Relaxed surfaces of LaYO3 (Pnma)

Miller indices refer to the conventional cell with roughly a = 6.1 Å, b = 8.5 Å, c = 5.9 Å. A slab's termination, or an adsorbate's site, needn't be the most stable one. Unless it was free, the lattice is the bulk crystal's, which may come from another functional.

A (210) slab (16 La, 48 O and 16 Y atoms), relaxed in r2SCAN:
80
Lattice="5.8845 0 0 0 18.1066 0 0 0 29.1049" pbc="T T F"
O 5.117 11.553 8.118
La 5.857 13.866 8.06
O 3.7 14.056 8.48
Y 3.124 11.912 8.9
O 0.952 15.778 8.9
O 2.247 9.896 9.159
O 5.073 7.902 9.481
La 0.047 10.066 9.73
O 1.224 12.968 9.757
Y 3.058 8.172 10.269
Y 0.017 17.006 10.376
La 2.69 14.857 10.539
O 3.988 12.137 10.824
La 5.748 6.029 10.929
O 5.046 3.697 11.024
O 3.463 6.157 11.214
O 5.039 15.238 11.238
O 1.209 7.944 11.611
O 1.704 16.855 11.614
Y 5.819 13.073 11.722
Y 3.026 4.01 11.814
O 4.928 0.136 11.935
O 3.95 9.233 11.889
O 0.71 10.973 12.018
O 2.158 2.033 12.187
O 1.8 13.918 12.557
La 5.808 2.227 12.735
O 1.223 5.089 12.716
La 2.949 11.228 12.766
Y 2.941 0.101 12.98
Y 5.833 9.137 13.088
La 2.73 7.051 13.506
O 4.654 13.083 13.599
La 0.037 16.219 13.595
O 4.028 4.185 13.702
O 5.093 7.187 14.012
O 3.645 16.303 14.119
O 1.732 9.042 14.43
O 1.169 18.072 14.45
Y 2.92 14.18 14.48
Y 5.862 5.112 14.625
O 4.111 1.221 14.655
O 4.674 10.25 14.675
O 0.702 2.99 14.986
O 2.151 12.105 15.093
O 1.086 15.107 15.403
La 2.98 3.073 15.51
O 1.712 6.209 15.505
La 5.673 12.242 15.599
Y 2.89 10.155 16.017
Y 5.883 1.085 16.125
La 0.006 8.064 16.339
O 4.165 14.203 16.389
La 2.866 17.065 16.37
O 4.742 5.375 16.548
O 5.1 17.259 16.918
O 3.653 8.319 17.087
O 1.986 1.05 17.17
O 1.007 10.059 17.216
Y 0.084 15.282 17.291
Y 2.876 6.22 17.383
O 4.646 2.437 17.491
O 4.151 11.348 17.494
O 2.097 4.054 17.866
O 0.521 13.135 17.891
O 2.103 15.596 18.081
La 2.806 13.263 18.176
O 1.046 7.155 18.281
La 5.632 4.436 18.565
Y 2.96 2.287 18.729
Y 0.116 11.121 18.836
O 4.167 6.324 19.348
La 2.989 9.227 19.375
O 2.131 11.39 19.623
O 5.19 9.396 19.946
O 3.894 3.515 20.205
Y 0.181 7.381 20.204
O 0.758 5.236 20.625
La 2.914 5.426 21.045
O 2.174 7.739 20.987

A (010) slab (8 La, 24 O and 8 Y atoms), relaxed in r2SCAN:
40
Lattice="5.8845 0 0 0 6.0893 0 0 0 32.6919" pbc="T T F"
La 5.669 0.075 7.784
O 1.876 6.041 7.909
O 4.589 1.527 9.076
O 4.84 4.811 9.319
Y 2.949 6.028 9.834
Y 5.855 3.008 10.087
O 1.363 1.344 10.668
O 1.699 4.356 10.693
O 3.769 0.37 12.043
La 2.777 2.741 12.147
O 5.1 3.365 12.074
La 0.154 5.831 12.068
O 1.152 1.208 13.652
O 1.8 4.236 13.698
Y 2.986 0.005 14.186
Y 5.854 3.061 14.233
O 4.038 1.899 14.791
O 4.78 4.94 14.792
La 5.841 0.304 16.347
La 2.986 3.349 16.345
O 2.22 5.746 16.337
O 0.723 2.701 16.355
O 4.046 1.896 17.9
O 4.789 4.944 17.901
Y 2.973 0.017 18.459
Y 5.841 3.05 18.506
O 1.143 1.192 18.994
O 1.791 4.252 19.04
La 0.166 5.785 20.545
O 3.726 0.321 20.618
La 2.789 2.786 20.624
O 5.058 3.414 20.649
O 1.243 1.312 21.999
O 1.579 4.389 22.024
Y 2.971 6.053 22.605
Y 5.878 2.983 22.858
O 3.987 1.766 23.373
O 4.238 4.572 23.616
O 1.067 2.996 24.783
La 3.158 3.12 24.908

A (100) slab (12 La, 36 O and 12 Y atoms), relaxed in r2SCAN with the first 24 atoms held:
60
Lattice="5.8845 0 0 0 8.526 0 0 0 33.2226" pbc="T T F"
O 1.813 0.588 13.224
O 1.813 3.675 13.224
O 4.755 4.851 13.909
O 4.755 7.938 13.909
O 2.18 6.394 14.726
La 0.092 2.131 14.791
Y 2.942 0 15.089
Y 2.942 4.263 15.089
La 5.792 6.394 15.387
O 3.705 2.131 15.452
O 1.129 0.588 16.269
O 1.129 3.675 16.269
O 4.072 4.851 16.954
O 4.072 7.938 16.954
La 2.85 2.131 17.835
O 0.763 6.394 17.771
Y 0 0 18.134
Y 0 4.263 18.134
La 3.034 6.394 18.432
O 5.122 2.131 18.496
O 1.813 0.588 19.313
O 1.813 3.675 19.313
O 4.755 4.851 19.999
O 4.755 7.938 19.999
O 5.118 4.417 8.216
O 5.118 8.372 8.216
O 2.294 6.394 8.655
La 5.824 2.131 8.865
Y 3.106 4.368 9.062
Y 3.106 8.421 9.062
O 3.56 2.131 9.226
La 0.06 6.394 9.16
O 1.268 0.624 10.222
O 1.268 3.639 10.222
O 4.023 4.802 10.935
O 4.023 7.986 10.935
O 0.77 6.394 11.626
La 2.808 2.131 11.7
Y 0.029 4.274 12.023
Y 0.029 8.515 12.023
O 5.162 2.131 12.287
La 3.027 6.394 12.375
La 0.085 2.131 20.847
O 2.22 6.394 20.936
Y 2.971 0.011 21.199
Y 2.971 4.252 21.199
La 5.75 6.394 21.523
O 3.713 2.131 21.597
O 1.081 0.54 22.288
O 1.081 3.723 22.288
O 4.211 4.887 23.001
O 4.211 7.902 23.001
O 0.618 6.394 23.997
La 3.002 2.131 24.062
Y 0.164 0.105 24.161
Y 0.164 4.158 24.161
La 2.881 6.394 24.358
O 5.236 2.131 24.568
O 2.176 0.154 25.006
O 2.176 4.109 25.006

A (121) slab (24 La, 72 O and 24 Y atoms), relaxed in r2SCAN with the first 40 atoms held:
120
Lattice="8.468 0 0 -0.2895 12.0131 0 0 0 33.2384" pbc="T T F"
O 1.399 5.865 13.826
O 6.98 3.493 14.025
O 5.867 9.489 14.036
O 1.775 11.516 14.184
O 4.442 1.503 14.36
La 4.083 10.782 14.923
O 4.315 6.828 15.046
La 8.189 10.689 15.017
Y 2.334 1.58 15.118
Y 6.568 1.58 15.118
Y 2.189 7.586 15.118
Y 6.423 7.586 15.118
La 4.657 4.483 15.218
O 0.063 8.344 15.189
La 0.295 4.39 15.312
O 0.226 1.656 15.875
O 2.603 3.656 16.051
O 6.98 5.683 16.199
O 5.867 11.679 16.21
O 2.98 9.308 16.409
O 5.777 2.883 16.83
O 2.89 0.512 17.028
O 1.778 6.508 17.039
O 6.154 8.535 17.187
O 0.063 10.535 17.363
La -0.006 7.801 17.927
O 0.226 3.847 18.05
La 4.1 7.708 18.021
Y 2.334 4.605 18.121
Y 6.568 4.605 18.121
Y 2.189 10.612 18.121
Y 6.423 10.612 18.121
La 0.568 1.502 18.221
O 4.442 5.363 18.192
La 4.674 1.409 18.315
O 4.315 10.688 18.879
O 6.982 0.675 19.054
O 2.89 2.702 19.203
O 1.778 8.698 19.213
O 7.359 6.327 19.412
O 1.068 11.796 8.071
O 6.177 3.664 8.211
O 6.261 9.701 8.323
O 1.837 5.303 8.386
O 4.209 7.082 8.445
La 4.218 4.736 8.927
Y 2.121 1.438 9.111
La 8.235 4.689 9.098
Y 2.161 7.374 9.132
O 4.358 0.881 9.173
Y 6.419 1.734 9.171
Y 6.147 7.706 9.202
La -0.082 10.405 9.229
La 4.389 10.596 9.358
O 0.112 2.358 9.471
O -0.085 7.467 9.549
O 2.312 9.524 9.952
O 5.903 5.728 10.282
O 6.729 11.801 10.273
O 3.037 3.247 10.427
O 5.445 8.846 10.907
O 1.84 0.468 11.031
O 2.515 6.544 11.093
O 6.144 2.539 11.178
O 0.067 4.633 11.427
La -0.008 1.743 11.916
La 4.069 1.629 11.962
O -0.069 9.737 11.967
O 4.149 11.278 12.018
Y 2.21 4.539 12.097
Y 6.418 4.584 12.136
La 0.272 7.375 12.146
Y 2.025 10.509 12.064
Y 6.316 10.575 12.126
La 4.376 7.352 12.379
O 4.312 4.725 12.885
O 6.713 6.648 13.072
O 1.785 2.65 13.201
O 2.62 8.695 13.223
O 7.356 0.253 13.42
O 1.402 11.938 19.818
O 6.137 3.496 20.016
O 6.972 9.541 20.037
O 2.044 5.543 20.166
O 4.445 7.466 20.353
La 4.381 4.839 20.859
Y 2.442 1.617 21.112
La 0.017 4.816 21.092
Y 2.34 7.608 21.102
Y 6.547 7.652 21.141
O 4.608 0.913 21.22
Y 6.733 1.682 21.175
O 0.358 2.454 21.271
La 0.298 10.449 21.323
La 4.689 10.562 21.276
O 0.222 7.558 21.811
O 6.242 5.647 22.145
O 2.614 9.652 22.06
O 6.918 11.723 22.207
O 3.313 3.346 22.331
O 5.72 8.945 22.811
O 2.028 0.39 22.965
O 2.854 6.463 22.956
O 6.446 2.667 23.287
O 0.375 4.724 23.689
O 0.178 9.833 23.768
La 4.368 1.595 23.881
La 0.371 1.787 24.009
Y 2.611 4.485 24.037
Y 6.597 4.817 24.106
La 0.523 7.502 24.141
Y 2.338 10.457 24.067
Y 6.637 10.753 24.127
O 4.4 11.31 24.065
La 4.539 7.455 24.311
O 4.549 5.109 24.794
O 2.497 2.49 24.916
O 6.92 6.888 24.852
O 2.581 8.527 25.028
O 7.689 0.395 25.167
